Relaxed surfaces of SnCdF6 (R-3)

Miller indices refer to the conventional cell with roughly a = 5.3 Å, c = 14.5 Å. A slab's termination, or an adsorbate's site, needn't be the most stable one. Unless it was free, the lattice is the bulk crystal's, which may come from another functional.

A (01-12) slab (3 Cd, 18 F and 3 Sn atoms), relaxed in r2SCAN:
24
Lattice="5.289 0 0 0 5.8156 0 0 0 25.8086" pbc="T T F"
F 0.698 0.789 7.193
F 4.273 2.677 8.437
F 3.606 5.764 8.499
Sn 5.239 1 8.93
Cd 2.615 3.93 9.106
F 1.514 2.104 9.501
F 0.829 5.121 9.531
F 4.575 1.232 10.787
F 3.458 4.189 11.128
F 1.768 0.275 12.334
F 1.076 3.37 12.318
Cd 0 1.508 12.904
Sn 2.644 4.416 12.904
F 3.521 2.741 13.475
F 4.213 5.463 13.491
F 1.831 4.643 14.68
F 0.714 1.785 15.022
F 3.775 0.913 16.307
F 4.46 3.711 16.278
Cd 2.674 4.902 16.703
Sn 0.05 2.017 16.879
F 1.683 3.068 17.31
F 1.016 0.34 17.372
F 4.591 2.228 18.615
